Relaxed structures from a DFT study of Mg on Si's site at the Lomer edge dislocation in Si (Fd-3m)

They can include metastable forms and reference structures, such as a clean host or a free molecule. Learned potentials proposed many of the starting structures, and made any amorphous part.

The defect in the dipole's cell (MgSi559, charge -1, net moment 1 μB), relaxed in r2SCAN:
560
Lattice="19.118 -19.3038 -1.9265 19.1181 19.3038 1.9234 0 0 15.3992" pbc="T T T"
Si 19.194 -17.247 -0.002
Si 21.212 -15.865 -0.002
Si 17.382 -15.842 -0.003
Si 15.893 -11.676 -0.001
Si 19.627 -11.736 -0.002
Si 23.468 -11.73 -0.003
Si 12.119 -11.562 -0.003
Si 25.449 -10.366 -0.003
Si 14.044 -10.296 -0.002
Si 17.783 -10.314 -0.002
Si 21.551 -10.341 -0.003
Si 8.275 -6.473 -0.001
Si 12.117 -6.472 -0.002
Si 15.832 -6.304 -0.001
Si 19.546 -6.175 -0.002
Si 23.41 -6.15 -0.003
Si 27.363 -6.031 -0.003
Si 31.284 -6.045 -0.003
Si 10.195 -5.238 -0.001
Si 6.492 -5.024 -0.001
Si 13.901 -5.022 -0.001
Si 17.585 -4.808 -0.002
Si 21.413 -4.78 -0.002
Si 25.306 -4.725 -0.003
Si 33.342 -4.74 -0.002
Si 29.335 -4.579 -0.003
Si 9.003 -1.244 -0.001
Si 11.384 -1.245 0
Si 5.411 -0.765 0
Si 14.973 -0.761 -0.001
Si 26.901 -0.766 -0.003
Si 1.54 -0.708 0
Si 18.846 -0.686 -0.001
Si 35.905 -0.666 -0.003
Si 22.663 -0.602 -0.006
Si 31.959 -0.549 -0.003
Si 18.847 -18.592 1.923
Si 17.576 -14.484 1.922
Si 21.392 -14.494 1.923
Si 19.528 -13.105 1.922
Si 23.394 -13.133 1.922
Si 15.826 -12.986 1.925
Si 10.191 -9.018 1.92
Si 14.049 -9.01 1.922
Si 17.788 -8.975 1.922
Si 21.555 -8.948 1.921
Si 25.451 -8.929 1.922
Si 29.315 -8.928 1.923
Si 8.262 -7.749 1.923
Si 12.123 -7.75 1.922
Si 15.893 -7.62 1.922
Si 19.633 -7.551 1.92
Si 23.473 -7.56 1.92
Si 27.381 -7.481 1.922
Si 10.197 -3.992 1.924
Si 6.585 -3.722 1.924
Si 13.81 -3.719 1.924
Si 17.402 -3.448 1.921
Si 21.251 -3.397 1.916
Si 25.2 -3.323 1.922
Si 33.472 -3.342 1.923
Si 8.507 -2.478 1.924
Si 11.886 -2.478 1.924
Si 4.988 -2.099 1.925
Si 15.407 -2.095 1.922
Si 19.213 -2.036 1.918
Si 23.095 -1.96 1.902
Si 35.574 -2.021 1.922
Si 31.579 -1.902 1.927
Si 7.936 1.896 1.924
Si 12.443 1.896 1.925
Si 3.935 2.023 1.925
Si 16.438 2.028 1.925
Si 20.288 2.08 1.933
Si 34.512 2.1 1.92
Si 27.59 2.429 1.898
Si 30.998 2.493 1.93
Si 10.19 3.11 1.924
Si 6.041 3.344 1.924
Si 14.335 3.345 1.926
Si 18.274 3.447 1.928
Si 25.634 3.651 1.925
Si 32.921 3.732 1.928
Si 29.27 3.967 1.914
Si 8.256 7.485 1.924
Si 12.13 7.483 1.924
Si 16.036 7.571 1.925
Si 19.871 7.572 1.925
Si 23.612 7.614 1.921
Si 27.371 7.731 1.916
Si 10.194 8.926 1.924
Si 14.058 8.932 1.925
Si 17.951 8.963 1.924
Si 21.725 8.981 1.923
Si 25.453 9.004 1.922
Si 29.302 9.001 1.919
Si 23.683 12.993 1.923
Si 16.113 13.138 1.924
Si 19.978 13.108 1.924
Si 18.116 14.498 1.924
Si 21.93 14.487 1.923
Si 29.365 -3.163 1.965
Si 27.173 -1.967 1.96
Si 23.946 2.11 2.008
Si 22.067 3.521 1.973
Si 19.196 -17.247 3.848
Si 21.213 -15.865 3.847
Si 17.387 -15.84 3.848
Si 15.895 -11.674 3.849
Si 19.628 -11.736 3.847
Si 23.468 -11.73 3.847
Si 12.12 -11.563 3.844
Si 25.448 -10.366 3.846
Si 10.192 -10.292 3.849
Si 14.044 -10.296 3.846
Si 17.784 -10.312 3.847
Si 21.551 -10.341 3.846
Si 8.275 -6.473 3.848
Si 12.116 -6.474 3.847
Si 15.83 -6.307 3.847
Si 19.54 -6.181 3.842
Si 23.402 -6.159 3.847
Si 27.358 -6.038 3.85
Si 10.195 -5.238 3.848
Si 6.493 -5.023 3.849
Si 13.899 -5.023 3.847
Si 17.582 -4.81 3.845
Si 21.406 -4.789 3.839
Si 25.295 -4.734 3.841
Si 33.341 -4.74 3.849
Si 9.004 -1.244 3.849
Si 11.386 -1.245 3.849
Si 5.41 -0.765 3.85
Si 14.979 -0.763 3.848
Si 1.539 -0.708 3.85
Si 18.853 -0.702 3.848
Si 35.902 -0.665 3.847
Si 26.672 -0.553 3.834
Si 31.961 -0.543 3.848
Si 7.545 0.544 3.849
Si 12.842 0.545 3.849
Si 3.603 0.668 3.85
Si 16.785 0.672 3.848
Si 20.661 0.72 3.845
Si 34.094 0.767 3.847
Si 28.119 1.241 3.845
Si 30.501 1.245 3.846
Si 10.191 4.573 3.849
Si 6.167 4.742 3.849
Si 25.612 5.003 3.828
Si 29.297 5.225 3.837
Si 8.229 6.036 3.849
Si 12.153 6.036 3.85
Si 23.685 6.301 3.847
Si 27.381 6.468 3.849
Si 31.22 6.462 3.842
Si 21.725 10.319 3.848
Si 25.457 10.291 3.846
Si 14.061 10.366 3.85
Si 17.954 10.352 3.85
Si 16.038 11.737 3.85
Si 19.881 11.741 3.849
Si 23.615 11.68 3.848
Si 22.12 15.844 3.848
Si 18.296 15.868 3.849
Si 20.311 17.251 3.848
Si 31.294 -6.061 3.862
Si 29.346 -4.613 3.869
Si 22.731 -0.655 3.855
Si 24.521 0.797 3.877
Si 14.213 4.742 3.851
Si 18.103 4.817 3.853
Si 21.886 4.862 3.878
Si 33.018 5.031 3.851
Si 16.104 6.171 3.852
Si 19.95 6.23 3.868
Si 12.138 11.814 3.851
Si 18.847 -18.592 5.773
Si 17.577 -14.483 5.773
Si 21.393 -14.494 5.772
Si 19.529 -13.104 5.772
Si 23.394 -13.134 5.772
Si 15.825 -12.989 5.773
Si 10.195 -9.013 5.775
Si 14.047 -9.012 5.773
Si 17.787 -8.976 5.771
Si 21.552 -8.951 5.771
Si 25.449 -8.933 5.773
Si 29.313 -8.929 5.774
Si 8.264 -7.747 5.774
Si 12.126 -7.746 5.774
Si 15.892 -7.623 5.772
Si 19.631 -7.553 5.768
Si 23.47 -7.564 5.771
Si 27.377 -7.485 5.773
Si 10.194 -3.993 5.774
Si 6.584 -3.722 5.774
Si 13.806 -3.723 5.774
Si 17.392 -3.457 5.772
Si 21.219 -3.434 5.773
Si 25.165 -3.341 5.77
Si 33.463 -3.341 5.773
Si 29.317 -3.12 5.771
Si 8.506 -2.478 5.774
Si 11.883 -2.479 5.774
Si 4.987 -2.099 5.775
Si 15.402 -2.098 5.773
Si 19.201 -2.05 5.772
Si 23.057 -2.018 5.771
Si 35.569 -2.019 5.772
Si 27.06 -1.893 5.767
Si 31.567 -1.895 5.772
Si 7.938 1.896 5.774
Si 12.449 1.895 5.774
Si 3.936 2.022 5.774
Si 16.452 2.024 5.774
Si 20.311 2.058 5.773
Si 24.107 2.096 5.795
Si 34.518 2.101 5.772
Si 27.618 2.474 5.77
Si 30.999 2.478 5.771
Si 10.193 3.11 5.774
Si 6.042 3.343 5.774
Si 14.343 3.343 5.774
Si 18.293 3.44 5.773
Si 22.117 3.469 5.775
Si 25.699 3.725 5.771
Si 32.921 3.724 5.772
Si 29.307 3.99 5.77
Si 8.256 7.484 5.774
Si 12.129 7.483 5.775
Si 16.035 7.572 5.776
Si 19.864 7.586 5.787
Si 23.617 7.62 5.77
Si 27.379 7.746 5.772
Si 10.194 8.926 5.774
Si 14.057 8.933 5.776
Si 17.945 8.972 5.782
Si 21.727 8.984 5.773
Si 25.457 9.011 5.774
Si 23.683 12.994 5.772
Si 16.113 13.14 5.774
Si 19.979 13.109 5.774
Si 18.116 14.498 5.774
Si 21.931 14.488 5.773
Si 19.196 -17.247 7.698
Si 21.213 -15.865 7.697
Si 17.387 -15.84 7.698
Si 15.896 -11.673 7.697
Si 19.627 -11.737 7.698
Si 23.467 -11.731 7.697
Si 12.121 -11.562 7.703
Si 25.447 -10.369 7.697
Si 10.192 -10.293 7.7
Si 14.045 -10.296 7.7
Si 17.785 -10.311 7.697
Si 21.55 -10.342 7.697
Si 8.274 -6.473 7.7
Si 12.114 -6.474 7.701
Si 15.826 -6.31 7.698
Si 19.532 -6.192 7.697
Si 23.398 -6.164 7.697
Si 27.352 -6.035 7.697
Si 31.278 -6.041 7.697
Si 10.194 -5.239 7.699
Si 6.492 -5.023 7.7
Si 13.897 -5.024 7.7
Si 17.578 -4.814 7.697
Si 21.395 -4.805 7.697
Si 25.29 -4.737 7.697
Si 33.336 -4.738 7.698
Si 29.317 -4.575 7.697
Si 9.004 -1.244 7.699
Si 11.386 -1.245 7.699
Si 5.41 -0.765 7.699
Si 14.98 -0.764 7.698
Si 1.539 -0.708 7.7
Si 18.854 -0.707 7.698
Si 22.731 -0.664 7.697
Si 35.902 -0.665 7.697
Si 26.669 -0.549 7.697
Si 31.958 -0.544 7.697
Si 7.545 0.544 7.699
Si 12.843 0.545 7.699
Si 3.603 0.669 7.699
Si 16.787 0.67 7.698
Si 20.663 0.714 7.697
Si 24.537 0.771 7.698
Si 34.094 0.767 7.697
Si 28.12 1.245 7.697
Si 30.502 1.248 7.698
Si 10.192 4.572 7.699
Si 6.168 4.742 7.698
Si 14.218 4.74 7.699
Si 18.113 4.809 7.698
Si 21.926 4.821 7.699
Si 25.61 5.023 7.699
Si 33.015 5.026 7.697
Si 29.309 5.235 7.697
Si 8.23 6.035 7.698
Si 12.155 6.034 7.699
Si 16.111 6.166 7.698
Si 19.973 6.203 7.699
Si 23.682 6.311 7.698
Si 27.391 6.474 7.698
Si 31.229 6.471 7.697
Si 21.728 10.32 7.699
Si 25.458 10.295 7.698
Si 14.063 10.361 7.704
Si 17.947 10.364 7.7
Si 16.033 11.743 7.7
Si 19.882 11.742 7.699
Si 23.615 11.683 7.698
Si 12.142 11.805 7.708
Si 22.118 15.844 7.698
Si 18.292 15.869 7.699
Si 20.309 17.251 7.698
Si 18.847 -18.592 9.623
Si 17.576 -14.484 9.624
Si 21.392 -14.494 9.623
Si 19.528 -13.104 9.623
Si 23.393 -13.134 9.622
Si 15.827 -12.985 9.621
Si 10.191 -9.018 9.628
Si 14.049 -9.01 9.625
Si 17.785 -8.978 9.625
Si 21.552 -8.951 9.623
Si 25.449 -8.933 9.621
Si 29.314 -8.93 9.62
Si 8.262 -7.749 9.625
Si 12.123 -7.75 9.626
Si 15.893 -7.621 9.625
Si 19.63 -7.554 9.626
Si 23.471 -7.565 9.623
Si 27.377 -7.485 9.62
Si 10.194 -3.992 9.624
Si 6.584 -3.721 9.624
Si 13.807 -3.721 9.624
Si 17.392 -3.457 9.623
Si 21.219 -3.434 9.621
Si 25.165 -3.341 9.623
Si 33.463 -3.34 9.623
Si 29.318 -3.12 9.623
Si 8.506 -2.477 9.624
Si 11.883 -2.478 9.624
Si 4.987 -2.098 9.625
Si 15.403 -2.097 9.623
Si 19.201 -2.05 9.624
Si 23.057 -2.018 9.622
Si 35.569 -2.019 9.622
Si 27.06 -1.894 9.627
Si 31.567 -1.895 9.622
Si 7.937 1.896 9.624
Si 12.449 1.895 9.623
Si 3.936 2.023 9.624
Si 16.452 2.024 9.623
Si 20.311 2.058 9.622
Si 24.108 2.096 9.602
Si 34.518 2.102 9.621
Si 27.618 2.474 9.624
Si 30.999 2.479 9.625
Si 10.193 3.11 9.623
Si 6.042 3.343 9.623
Si 14.344 3.343 9.623
Si 18.292 3.44 9.623
Si 22.117 3.468 9.623
Si 25.699 3.724 9.627
Si 32.921 3.725 9.622
Si 29.307 3.99 9.624
Si 8.255 7.483 9.623
Si 12.13 7.481 9.623
Si 16.039 7.567 9.622
Si 19.865 7.585 9.611
Si 23.618 7.619 9.627
Si 27.379 7.745 9.625
Si 10.193 8.923 9.623
Si 14.063 8.924 9.623
Si 17.946 8.971 9.616
Si 21.727 8.983 9.624
Si 25.457 9.011 9.622
Si 23.682 12.994 9.624
Si 16.109 13.142 9.625
Si 19.977 13.11 9.624
Si 18.113 14.498 9.624
Si 21.929 14.488 9.624
Si 19.194 -17.247 11.548
Si 21.211 -15.865 11.547
Si 17.382 -15.842 11.548
Si 15.893 -11.676 11.549
Si 19.627 -11.736 11.548
Si 23.468 -11.73 11.547
Si 25.448 -10.366 11.548
Si 14.044 -10.296 11.549
Si 21.551 -10.341 11.549
Si 8.275 -6.473 11.55
Si 12.116 -6.472 11.549
Si 15.83 -6.306 11.55
Si 23.403 -6.16 11.547
Si 31.295 -6.062 11.532
Si 27.358 -6.039 11.543
Si 10.195 -5.239 11.549
Si 6.492 -5.024 11.549
Si 13.9 -5.022 11.549
Si 33.343 -4.742 11.545
Si 29.347 -4.614 11.525
Si 9.004 -1.244 11.549
Si 11.386 -1.244 11.549
Si 5.41 -0.765 11.549
Si 14.979 -0.763 11.548
Si 1.539 -0.708 11.549
Si 18.853 -0.702 11.548
Si 22.73 -0.656 11.539
Si 35.902 -0.665 11.547
Si 31.961 -0.543 11.546
Si 7.545 0.545 11.549
Si 12.842 0.546 11.549
Si 3.603 0.669 11.549
Si 16.785 0.672 11.549
Si 20.66 0.72 11.55
Si 24.522 0.795 11.52
Si 34.094 0.768 11.546
Si 28.12 1.241 11.549
Si 30.501 1.246 11.55
Si 10.191 4.572 11.549
Si 6.167 4.742 11.549
Si 14.214 4.742 11.548
Si 18.104 4.816 11.544
Si 21.887 4.86 11.52
Si 33.018 5.031 11.543
Si 8.229 6.035 11.549
Si 12.153 6.034 11.548
Si 16.106 6.168 11.547
Si 19.95 6.229 11.53
Si 23.685 6.301 11.55
Si 27.38 6.467 11.549
Si 21.725 10.319 11.549
Si 25.457 10.291 11.55
Si 14.065 10.359 11.543
Si 17.954 10.351 11.548
Si 16.038 11.735 11.547
Si 19.881 11.741 11.548
Si 23.615 11.68 11.548
Si 12.143 11.804 11.539
Si 22.118 15.845 11.549
Si 18.292 15.869 11.549
Si 20.309 17.252 11.548
Si 12.12 -11.562 11.551
Si 17.783 -10.314 11.55
Si 19.54 -6.182 11.551
Si 17.583 -4.809 11.55
Si 21.406 -4.79 11.554
Si 25.295 -4.735 11.552
Si 26.674 -0.553 11.56
Si 25.611 5 11.571
Si 29.297 5.225 11.557
Si 31.22 6.462 11.552
Si 29.366 -3.164 13.429
Si 27.174 -1.968 13.433
Si 23.945 2.105 13.39
Si 22.067 3.52 13.427
Si 18.848 -18.592 13.473
Si 17.574 -14.484 13.473
Si 21.391 -14.494 13.472
Si 19.527 -13.105 13.473
Si 23.393 -13.134 13.472
Si 15.821 -12.99 13.473
Si 10.192 -9.016 13.474
Si 14.049 -9.009 13.473
Si 17.788 -8.975 13.474
Si 21.555 -8.948 13.473
Si 25.451 -8.929 13.472
Si 29.315 -8.928 13.471
Si 8.261 -7.75 13.474
Si 12.124 -7.749 13.474
Si 15.894 -7.62 13.474
Si 19.633 -7.55 13.475
Si 23.474 -7.56 13.474
Si 27.381 -7.482 13.472
Si 10.196 -3.992 13.473
Si 6.585 -3.722 13.474
Si 13.81 -3.719 13.473
Si 17.403 -3.448 13.474
Si 21.25 -3.399 13.477
Si 25.201 -3.324 13.471
Si 33.473 -3.343 13.471
Si 8.507 -2.478 13.473
Si 11.886 -2.478 13.474
Si 4.988 -2.099 13.474
Si 15.407 -2.094 13.474
Si 19.213 -2.036 13.478
Si 23.094 -1.964 13.489
Si 35.574 -2.021 13.471
Si 31.579 -1.903 13.466
Si 7.936 1.896 13.474
Si 12.443 1.896 13.473
Si 3.935 2.023 13.474
Si 16.438 2.028 13.472
Si 20.287 2.079 13.463
Si 34.511 2.101 13.472
Si 27.591 2.429 13.496
Si 30.998 2.493 13.466
Si 10.189 3.11 13.473
Si 6.04 3.344 13.474
Si 14.335 3.344 13.473
Si 18.274 3.447 13.47
Si 25.633 3.647 13.475
Si 32.921 3.732 13.466
Si 29.27 3.968 13.48
Si 8.256 7.484 13.473
Si 12.13 7.482 13.473
Si 16.036 7.57 13.473
Si 19.871 7.571 13.473
Si 23.612 7.614 13.475
Si 27.371 7.731 13.48
Si 10.194 8.926 13.473
Si 14.058 8.932 13.472
Si 17.951 8.962 13.474
Si 21.725 8.981 13.473
Si 25.453 9.004 13.474
Si 29.302 9.002 13.476
Si 23.682 12.993 13.473
Si 16.114 13.137 13.472
Si 19.979 13.108 13.473
Si 18.116 14.497 13.473
Si 21.93 14.487 13.473
Si 7.545 0.545 15.399
Si 12.838 0.546 15.398
Si 3.603 0.668 15.399
Si 16.775 0.677 15.398
Si 20.642 0.754 15.397
Mg 24.866 0.814 15.401
Si 34.092 0.761 15.396
Si 28.162 1.156 15.397
Si 30.537 1.269 15.397
Si 10.19 4.572 15.398
Si 6.167 4.742 15.398
Si 14.214 4.742 15.399
Si 18.104 4.814 15.398
Si 21.909 4.822 15.399
Si 25.583 4.968 15.399
Si 33.012 5.026 15.397
Si 29.295 5.226 15.397
Si 8.229 6.036 15.398
Si 12.153 6.035 15.398
Si 16.105 6.17 15.399
Si 19.968 6.204 15.398
Si 23.678 6.296 15.398
Si 27.36 6.438 15.397
Si 31.218 6.462 15.397
Si 21.725 10.318 15.398
Si 25.456 10.29 15.398
Si 14.061 10.365 15.398
Si 17.953 10.352 15.398
Si 16.038 11.737 15.398
Si 19.881 11.74 15.398
Si 23.614 11.679 15.397
Si 12.139 11.813 15.397
Si 22.12 15.844 15.398
Si 18.296 15.868 15.398
Si 20.311 17.251 15.398
